Relaxed structures from a DFT study of the aqueous oxidation of the Ge-Si bond of GeH3-SiH3 (a cluster model of SiGe) by peracetic acid; 3 further explicit waters

They can include metastable forms and fragments. Learned potentials proposed many of the starting structures.

The reactants' complex (2 C, 1 Ge, 16 H, 6 O and 1 Si atoms, singlet), relaxed in B3LYP-D4 in a continuum of water:
26
pbc="F F F"
Ge 2.11 -0.61 -0.951
Si 2.452 1.064 0.719
O -2.723 -0.363 -0.295
O -2.117 0.427 -1.321
C -1.297 1.389 -0.844
C -0.769 2.233 -1.963
O -1.05 1.542 0.335
O 0.109 -2.316 1.911
O -1.285 -2.538 -0.399
O -1.166 -0.008 2.649
H 3.112 -0.409 -2.108
H 0.69 -0.569 -1.54
H 2.346 -2.015 -0.358
H 3.881 1.05 1.133
H 1.618 0.806 1.918
H 2.136 2.413 0.186
H -2.169 -1.216 -0.34
H -0.971 1.788 -2.945
H 0.311 2.371 -1.817
H -1.255 3.22 -1.902
H 1.036 -2.103 1.723
H -0.295 -1.469 2.227
H -0.722 -2.504 0.421
H -0.657 -2.44 -1.132
H -2.077 -0.237 2.889
H -1.244 0.493 1.807

The products' complex (2 C, 1 Ge, 16 H, 6 O and 1 Si atoms, singlet), relaxed in B3LYP-D4 in a continuum of water:
26
pbc="F F F"
Ge 2.356 -0.925 -0.784
Si 1.539 1.961 0.315
O 1.412 0.638 -0.659
O -1.478 0.207 1.264
C -0.833 -0.806 1.531
C -0.111 -1.002 2.832
O -0.703 -1.819 0.698
O -2.569 1.705 -0.802
O -1.763 -1.603 -1.666
O -0.659 0.712 -2.525
H 1.487 -1.811 -1.679
H 3.702 -0.557 -1.427
H 2.514 -1.456 0.646
H 0.376 2.837 0.042
H 2.792 2.706 0.025
H 1.549 1.566 1.745
H -1.336 1.211 -2.01
H 0.97 -1.061 2.629
H -0.314 -0.171 3.517
H -0.413 -1.958 3.287
H -2.458 2.615 -0.489
H -2.22 1.143 -0.074
H -1.467 -2.363 -2.189
H -1.156 -1.672 -0.203
H -1.342 -0.806 -2.088
H 0.126 0.709 -1.934

An intermediate (2 C, 1 Ge, 16 H, 6 O and 1 Si atoms, singlet), relaxed in B3LYP-D4 in a continuum of water:
26
pbc="F F F"
Ge -0.68 3.039 -0.166
Si 1.147 2.186 1.131
O 0.491 0.312 0.248
O 1.33 -0.748 0.744
C 0.667 -1.801 1.193
C 1.577 -2.854 1.749
O -0.558 -1.91 1.161
O -1.879 -0.873 -2.488
O -2.398 -0.634 -0.095
O 0.579 0.073 -2.386
H -1.531 2.032 -0.973
H -0.163 4.088 -1.183
H -1.661 3.798 0.763
H 1.535 3.547 1.721
H 2.435 1.871 0.457
H 0.878 1.469 2.406
H 1.285 -0.551 -2.61
H 1.372 -3.804 1.232
H 2.633 -2.583 1.639
H 1.336 -2.99 2.814
H -1.891 -1.806 -2.756
H -0.919 -0.573 -2.548
H -2.19 -0.757 -1.162
H -1.603 -1.028 0.414
H -2.403 0.325 0.082
H 0.612 0.172 -1.386

A reactant or product on its own (1 Ge, 6 H, 1 O and 1 Si atoms, singlet), relaxed in B3LYP-D4 in a continuum of water:
9
pbc="F F F"
Si -1.422 -0.358 0.539
O 0.216 -0.302 0.602
Ge 1.52 0.34 -0.496
H -2 1.003 0.377
H -1.91 -0.946 1.81
H -1.887 -1.198 -0.597
H 2.825 -0.031 0.217
H 1.354 -0.367 -1.85
H 1.303 1.858 -0.6
